Relaxed structures from a DFT study of these cases:
- a 2-atom W cluster on bare TaC(100)
- a single W adatom on bare TaC(100)
- a 3-atom W cluster on bare TaC(100)
- a 4-atom W cluster on bare TaC(100)
- a 5-atom W cluster on bare TaC(100)
- a 6-atom W cluster on bare TaC(100)

They can include metastable forms and reference structures, such as a clean host or a free molecule. Learned potentials proposed many of the starting structures, and made any amorphous part.

A slab (C52Ta52W6, net moment 0.8 μB), relaxed in r2SCAN+rVV10 with the first 52 atoms held:
110
Lattice="11.3545 0 0 0 11.3545 0 0 0 25.2" pbc="T T F"
C 0 0 2
Ta 2.184 0.437 2
C 4.367 0.873 2
Ta 6.551 1.31 2
C 8.734 1.747 2
Ta 10.918 2.184 2
C 1.747 2.62 2
Ta 3.93 3.057 2
C 6.114 3.494 2
Ta 8.298 3.93 2
C 10.481 4.367 2
Ta 1.31 4.804 2
C 3.494 5.24 2
Ta 5.677 5.677 2
C 7.861 6.114 2
Ta 10.044 6.551 2
C 0.873 6.987 2
Ta 3.057 7.424 2
C 5.24 7.861 2
Ta 7.424 8.298 2
C 9.608 8.734 2
Ta 0.437 9.171 2
C 2.62 9.608 2
Ta 4.804 10.044 2
C 6.987 10.481 2
Ta 9.171 10.918 2
Ta 0 0 4.227
C 2.184 0.437 4.227
Ta 4.367 0.873 4.227
C 6.551 1.31 4.227
Ta 8.734 1.747 4.227
C 10.918 2.184 4.227
Ta 1.747 2.62 4.227
C 3.93 3.057 4.227
Ta 6.114 3.494 4.227
C 8.298 3.93 4.227
Ta 10.481 4.367 4.227
C 1.31 4.804 4.227
Ta 3.494 5.24 4.227
C 5.677 5.677 4.227
Ta 7.861 6.114 4.227
C 10.044 6.551 4.227
Ta 0.873 6.987 4.227
C 3.057 7.424 4.227
Ta 5.24 7.861 4.227
C 7.424 8.298 4.227
Ta 9.608 8.734 4.227
C 0.437 9.171 4.227
Ta 2.62 9.608 4.227
C 4.804 10.044 4.227
Ta 6.987 10.481 4.227
C 9.171 10.918 4.227
Ta 2.203 0.424 6.39
Ta 6.542 1.302 6.392
Ta 10.917 2.195 6.382
Ta 3.932 3.066 6.397
Ta 8.284 3.947 6.386
Ta 1.315 4.835 6.409
C 5.235 7.862 6.419
Ta 0.438 9.147 6.412
Ta 9.157 10.889 6.397
C 0.003 0.001 6.466
C 4.367 0.879 6.495
C 8.735 1.747 6.464
C 1.744 2.624 6.465
C 6.111 3.486 6.489
C 10.479 4.367 6.48
C 3.481 5.24 6.488
Ta 5.66 5.687 6.477
C 7.864 6.106 6.469
C 0.868 6.989 6.521
Ta 3.043 7.43 6.503
Ta 7.442 8.288 6.485
C 9.614 8.736 6.481
C 2.617 9.614 6.487
Ta 4.815 10.036 6.487
C 6.99 10.487 6.472
Ta 10.032 6.585 6.567
Ta 11.343 0.032 8.534
Ta 8.745 1.76 8.531
Ta 1.737 2.605 8.536
Ta 4.348 0.91 8.592
Ta 6.119 3.431 8.59
Ta 10.504 4.3 8.559
Ta 3.436 5.154 8.635
Ta 5.253 7.874 8.604
C 7.408 8.33 8.572
Ta 2.546 9.677 8.638
Ta 7.042 10.575 8.628
C 2.177 0.453 8.722
C 6.558 1.318 8.737
C 10.918 2.184 8.712
C 3.916 3.045 8.737
C 8.296 3.885 8.704
C 1.292 4.79 8.748
C 5.678 5.649 8.652
Ta 7.889 5.99 8.681
C 10.034 6.554 8.742
Ta 0.872 6.974 8.654
C 3.045 7.43 8.7
Ta 9.658 8.796 8.71
C 0.446 9.211 8.725
C 4.815 10.066 8.651
C 9.191 10.943 8.724
W 9.488 6.902 10.64
W 7.255 8.157 10.58
W 5.618 6.055 10.65
W 3.516 7.506 10.695
W 4.926 9.646 10.67
W 5.428 7.931 12.377

A slab (C52Ta52W6), relaxed in RPBE with the first 52 atoms held:
110
Lattice="11.3545 0 0 0 11.3545 0 0 0 25.2" pbc="T T F"
C 0 0 2
Ta 2.184 0.437 2
C 4.367 0.873 2
Ta 6.551 1.31 2
C 8.734 1.747 2
Ta 10.918 2.184 2
C 1.747 2.62 2
Ta 3.93 3.057 2
C 6.114 3.494 2
Ta 8.298 3.93 2
C 10.481 4.367 2
Ta 1.31 4.804 2
C 3.494 5.24 2
Ta 5.677 5.677 2
C 7.861 6.114 2
Ta 10.044 6.551 2
C 0.873 6.987 2
Ta 3.057 7.424 2
C 5.24 7.861 2
Ta 7.424 8.298 2
C 9.608 8.734 2
Ta 0.437 9.171 2
C 2.62 9.608 2
Ta 4.804 10.044 2
C 6.987 10.481 2
Ta 9.171 10.918 2
Ta 0 0 4.227
C 2.184 0.437 4.227
Ta 4.367 0.873 4.227
C 6.551 1.31 4.227
Ta 8.734 1.747 4.227
C 10.918 2.184 4.227
Ta 1.747 2.62 4.227
C 3.93 3.057 4.227
Ta 6.114 3.494 4.227
C 8.298 3.93 4.227
Ta 10.481 4.367 4.227
C 1.31 4.804 4.227
Ta 3.494 5.24 4.227
C 5.677 5.677 4.227
Ta 7.861 6.114 4.227
C 10.044 6.551 4.227
Ta 0.873 6.987 4.227
C 3.057 7.424 4.227
Ta 5.24 7.861 4.227
C 7.424 8.298 4.227
Ta 9.608 8.734 4.227
C 0.437 9.171 4.227
Ta 2.62 9.608 4.227
C 4.804 10.044 4.227
Ta 6.987 10.481 4.227
C 9.171 10.918 4.227
C 4.369 0.867 6.431
C 1.745 2.626 6.431
Ta 8.308 3.916 6.432
Ta 5.668 5.685 6.43
Ta 10.059 6.533 6.426
Ta 3.057 7.424 6.446
Ta 7.409 8.315 6.426
Ta 0.446 9.163 6.43
Ta 9.16 10.932 6.432
Ta 2.176 0.429 6.472
Ta 6.556 1.31 6.528
C 8.734 1.747 6.527
Ta 10.913 2.184 6.528
Ta 3.938 3.064 6.472
C 6.125 3.507 6.497
C 10.488 4.368 6.536
Ta 1.322 4.798 6.547
C 3.501 5.25 6.523
C 7.865 6.12 6.493
C 0.875 6.984 6.518
C 5.239 7.864 6.518
C 9.603 8.729 6.493
C 2.613 9.598 6.523
Ta 4.792 10.05 6.547
C 6.98 10.48 6.536
C 11.344 11.341 6.497
Ta 4.359 0.878 8.608
Ta 1.754 2.616 8.608
Ta 7.866 6.138 8.59
Ta 0.864 7.017 8.633
Ta 5.25 7.832 8.633
Ta 9.603 8.711 8.59
C 2.159 0.427 8.657
C 6.554 1.327 8.713
Ta 8.734 1.747 8.676
C 10.915 2.167 8.713
C 3.955 3.067 8.657
Ta 6.164 3.596 8.656
Ta 10.433 4.426 8.703
Ta 3.536 5.31 8.683
Ta 2.578 9.538 8.683
Ta 7.036 10.423 8.702
Ta 11.305 11.252 8.655
C 8.307 3.949 8.824
C 5.695 5.703 8.805
C 10.044 6.554 8.798
C 7.424 8.294 8.797
C 0.419 9.145 8.805
C 9.161 10.899 8.824
C 1.329 4.786 8.892
C 3.057 7.424 8.854
C 4.785 10.062 8.892
W 2.21 0.811 10.669
W 6.242 1.385 10.707
W 11.227 2.109 10.707
W 3.904 2.682 10.669
W 1.495 3.967 10.852
W 4.619 10.881 10.853

A slab (C52Ta52W6), relaxed in PBEsol with the first 52 atoms held:
110
Lattice="11.3545 0 0 0 11.3545 0 0 0 25.2" pbc="T T F"
C 0 0 2
Ta 2.184 0.437 2
C 4.367 0.873 2
Ta 6.551 1.31 2
C 8.734 1.747 2
Ta 10.918 2.184 2
C 1.747 2.62 2
Ta 3.93 3.057 2
C 6.114 3.494 2
Ta 8.298 3.93 2
C 10.481 4.367 2
Ta 1.31 4.804 2
C 3.494 5.24 2
Ta 5.677 5.677 2
C 7.861 6.114 2
Ta 10.044 6.551 2
C 0.873 6.987 2
Ta 3.057 7.424 2
C 5.24 7.861 2
Ta 7.424 8.298 2
C 9.608 8.734 2
Ta 0.437 9.171 2
C 2.62 9.608 2
Ta 4.804 10.044 2
C 6.987 10.481 2
Ta 9.171 10.918 2
Ta 0 0 4.227
C 2.184 0.437 4.227
Ta 4.367 0.873 4.227
C 6.551 1.31 4.227
Ta 8.734 1.747 4.227
C 10.918 2.184 4.227
Ta 1.747 2.62 4.227
C 3.93 3.057 4.227
Ta 6.114 3.494 4.227
C 8.298 3.93 4.227
Ta 10.481 4.367 4.227
C 1.31 4.804 4.227
Ta 3.494 5.24 4.227
C 5.677 5.677 4.227
Ta 7.861 6.114 4.227
C 10.044 6.551 4.227
Ta 0.873 6.987 4.227
C 3.057 7.424 4.227
Ta 5.24 7.861 4.227
C 7.424 8.298 4.227
Ta 9.608 8.734 4.227
C 0.437 9.171 4.227
Ta 2.62 9.608 4.227
C 4.804 10.044 4.227
Ta 6.987 10.481 4.227
C 9.171 10.918 4.227
Ta 2.175 0.426 6.424
C 4.368 0.868 6.381
C 1.746 2.625 6.381
Ta 3.939 3.067 6.424
Ta 8.309 3.914 6.394
Ta 5.668 5.686 6.388
Ta 10.059 6.532 6.388
Ta 3.057 7.424 6.404
Ta 7.409 8.316 6.388
Ta 0.445 9.162 6.388
Ta 9.16 10.934 6.394
Ta 6.556 1.31 6.475
C 8.734 1.747 6.483
Ta 10.913 2.184 6.475
C 6.125 3.509 6.455
C 10.488 4.367 6.489
Ta 1.323 4.797 6.495
C 3.502 5.253 6.478
C 7.865 6.119 6.452
C 0.875 6.985 6.475
C 5.239 7.863 6.475
C 9.603 8.729 6.452
C 2.611 9.596 6.478
Ta 4.791 10.051 6.495
C 6.98 10.481 6.489
C 11.343 11.339 6.455
Ta 4.354 0.885 8.515
Ta 1.759 2.609 8.515
Ta 7.866 6.138 8.516
Ta 9.602 8.71 8.516
C 2.158 0.425 8.576
C 6.551 1.328 8.632
Ta 8.734 1.747 8.592
C 10.918 2.166 8.632
C 3.956 3.068 8.576
Ta 6.163 3.597 8.578
Ta 10.434 4.422 8.619
Ta 3.537 5.31 8.599
Ta 0.864 7.014 8.557
Ta 5.25 7.834 8.557
Ta 2.577 9.538 8.599
Ta 7.034 10.426 8.618
Ta 11.305 11.251 8.578
C 8.308 3.948 8.737
C 5.694 5.704 8.714
C 10.045 6.551 8.708
C 7.423 8.297 8.708
C 0.42 9.144 8.714
C 9.16 10.9 8.737
C 1.333 4.775 8.792
C 3.057 7.424 8.758
C 4.781 10.073 8.792
W 2.217 0.822 10.552
W 6.202 1.382 10.588
W 11.267 2.112 10.588
W 3.897 2.672 10.552
W 1.516 3.957 10.715
W 4.598 10.891 10.715

A slab (C52Ta52W6), relaxed in RPBE with the first 52 atoms held:
110
Lattice="11.3545 0 0 0 11.3545 0 0 0 25.2" pbc="T T F"
C 0 0 2
Ta 2.184 0.437 2
C 4.367 0.873 2
Ta 6.551 1.31 2
C 8.734 1.747 2
Ta 10.918 2.184 2
C 1.747 2.62 2
Ta 3.93 3.057 2
C 6.114 3.494 2
Ta 8.298 3.93 2
C 10.481 4.367 2
Ta 1.31 4.804 2
C 3.494 5.24 2
Ta 5.677 5.677 2
C 7.861 6.114 2
Ta 10.044 6.551 2
C 0.873 6.987 2
Ta 3.057 7.424 2
C 5.24 7.861 2
Ta 7.424 8.298 2
C 9.608 8.734 2
Ta 0.437 9.171 2
C 2.62 9.608 2
Ta 4.804 10.044 2
C 6.987 10.481 2
Ta 9.171 10.918 2
Ta 0 0 4.227
C 2.184 0.437 4.227
Ta 4.367 0.873 4.227
C 6.551 1.31 4.227
Ta 8.734 1.747 4.227
C 10.918 2.184 4.227
Ta 1.747 2.62 4.227
C 3.93 3.057 4.227
Ta 6.114 3.494 4.227
C 8.298 3.93 4.227
Ta 10.481 4.367 4.227
C 1.31 4.804 4.227
Ta 3.494 5.24 4.227
C 5.677 5.677 4.227
Ta 7.861 6.114 4.227
C 10.044 6.551 4.227
Ta 0.873 6.987 4.227
C 3.057 7.424 4.227
Ta 5.24 7.861 4.227
C 7.424 8.298 4.227
Ta 9.608 8.734 4.227
C 0.437 9.171 4.227
Ta 2.62 9.608 4.227
C 4.804 10.044 4.227
Ta 6.987 10.481 4.227
C 9.171 10.918 4.227
Ta 2.198 0.426 6.422
Ta 6.546 1.302 6.42
Ta 10.917 2.192 6.415
Ta 3.928 3.065 6.426
Ta 8.288 3.945 6.418
Ta 1.31 4.83 6.441
Ta 0.438 9.153 6.445
Ta 9.161 10.893 6.427
C 0.003 0.002 6.492
C 4.366 0.88 6.523
C 8.735 1.747 6.489
C 1.744 2.624 6.491
C 6.111 3.484 6.52
C 10.478 4.367 6.51
C 3.48 5.239 6.519
Ta 5.662 5.685 6.512
C 7.86 6.108 6.501
Ta 3.044 7.428 6.537
C 5.235 7.862 6.454
Ta 7.438 8.291 6.519
C 9.613 8.736 6.512
C 2.619 9.612 6.518
Ta 4.814 10.037 6.519
C 6.991 10.487 6.503
Ta 10.029 6.58 6.598
C 0.866 6.989 6.557
Ta 11.348 0.028 8.588
Ta 4.349 0.91 8.643
Ta 8.744 1.757 8.584
Ta 1.737 2.606 8.59
Ta 6.117 3.431 8.639
Ta 10.499 4.301 8.616
C 7.411 8.323 8.642
Ta 3.435 5.158 8.692
C 5.676 5.649 8.723
Ta 7.883 5.996 8.733
Ta 0.871 6.976 8.709
Ta 5.25 7.875 8.668
Ta 2.553 9.673 8.695
C 4.815 10.065 8.719
Ta 7.04 10.571 8.685
C 2.178 0.455 8.795
C 6.556 1.316 8.807
C 10.917 2.182 8.78
C 3.916 3.046 8.809
C 8.294 3.884 8.776
C 1.289 4.788 8.821
C 10.033 6.553 8.808
C 3.046 7.43 8.77
Ta 9.655 8.797 8.764
C 0.446 9.209 8.795
C 9.191 10.943 8.793
W 5.61 6.041 10.748
W 9.512 6.898 10.736
W 7.264 8.159 10.679
W 3.505 7.501 10.791
W 4.929 9.661 10.768
W 5.426 7.939 12.505

A slab (C52Ta52W6), relaxed in PBEsol with the first 52 atoms held:
110
Lattice="11.3545 0 0 0 11.3545 0 0 0 25.2" pbc="T T F"
C 0 0 2
Ta 2.184 0.437 2
C 4.367 0.873 2
Ta 6.551 1.31 2
C 8.734 1.747 2
Ta 10.918 2.184 2
C 1.747 2.62 2
Ta 3.93 3.057 2
C 6.114 3.494 2
Ta 8.298 3.93 2
C 10.481 4.367 2
Ta 1.31 4.804 2
C 3.494 5.24 2
Ta 5.677 5.677 2
C 7.861 6.114 2
Ta 10.044 6.551 2
C 0.873 6.987 2
Ta 3.057 7.424 2
C 5.24 7.861 2
Ta 7.424 8.298 2
C 9.608 8.734 2
Ta 0.437 9.171 2
C 2.62 9.608 2
Ta 4.804 10.044 2
C 6.987 10.481 2
Ta 9.171 10.918 2
Ta 0 0 4.227
C 2.184 0.437 4.227
Ta 4.367 0.873 4.227
C 6.551 1.31 4.227
Ta 8.734 1.747 4.227
C 10.918 2.184 4.227
Ta 1.747 2.62 4.227
C 3.93 3.057 4.227
Ta 6.114 3.494 4.227
C 8.298 3.93 4.227
Ta 10.481 4.367 4.227
C 1.31 4.804 4.227
Ta 3.494 5.24 4.227
C 5.677 5.677 4.227
Ta 7.861 6.114 4.227
C 10.044 6.551 4.227
Ta 0.873 6.987 4.227
C 3.057 7.424 4.227
Ta 5.24 7.861 4.227
C 7.424 8.298 4.227
Ta 9.608 8.734 4.227
C 0.437 9.171 4.227
Ta 2.62 9.608 4.227
C 4.804 10.044 4.227
Ta 6.987 10.481 4.227
C 9.171 10.918 4.227
C 0.003 0.001 6.45
Ta 2.196 0.427 6.384
Ta 6.548 1.302 6.382
C 8.737 1.747 6.446
Ta 10.917 2.193 6.378
C 1.744 2.624 6.449
Ta 3.928 3.064 6.388
Ta 8.29 3.942 6.38
Ta 1.313 4.827 6.4
C 5.236 7.863 6.405
Ta 0.437 9.154 6.404
Ta 9.163 10.895 6.39
C 4.367 0.88 6.475
C 6.111 3.485 6.471
C 10.479 4.366 6.463
C 3.481 5.239 6.474
Ta 5.664 5.685 6.452
C 7.864 6.106 6.451
Ta 10.03 6.581 6.53
C 0.869 6.988 6.505
Ta 3.046 7.429 6.473
Ta 7.44 8.29 6.458
C 9.613 8.738 6.466
C 2.617 9.613 6.472
Ta 4.811 10.038 6.459
C 6.991 10.488 6.455
Ta 11.349 0.027 8.514
Ta 8.744 1.758 8.51
Ta 1.739 2.607 8.515
Ta 10.5 4.304 8.536
Ta 4.35 0.911 8.559
Ta 6.119 3.431 8.554
Ta 3.438 5.161 8.606
C 5.678 5.649 8.634
Ta 7.882 5.992 8.638
Ta 0.87 6.977 8.611
Ta 5.256 7.875 8.576
C 7.409 8.332 8.554
Ta 2.555 9.671 8.608
C 4.817 10.066 8.633
Ta 7.041 10.573 8.594
C 2.181 0.453 8.705
C 6.556 1.317 8.713
C 10.918 2.185 8.691
C 3.918 3.047 8.716
C 8.294 3.884 8.689
C 1.291 4.792 8.726
C 10.031 6.556 8.717
C 3.047 7.43 8.684
Ta 9.656 8.796 8.669
C 0.448 9.208 8.709
C 9.191 10.942 8.703
W 5.623 6.056 10.621
W 9.473 6.893 10.607
W 7.255 8.157 10.553
W 4.946 9.646 10.64
W 3.533 7.502 10.671
W 5.428 7.931 12.346
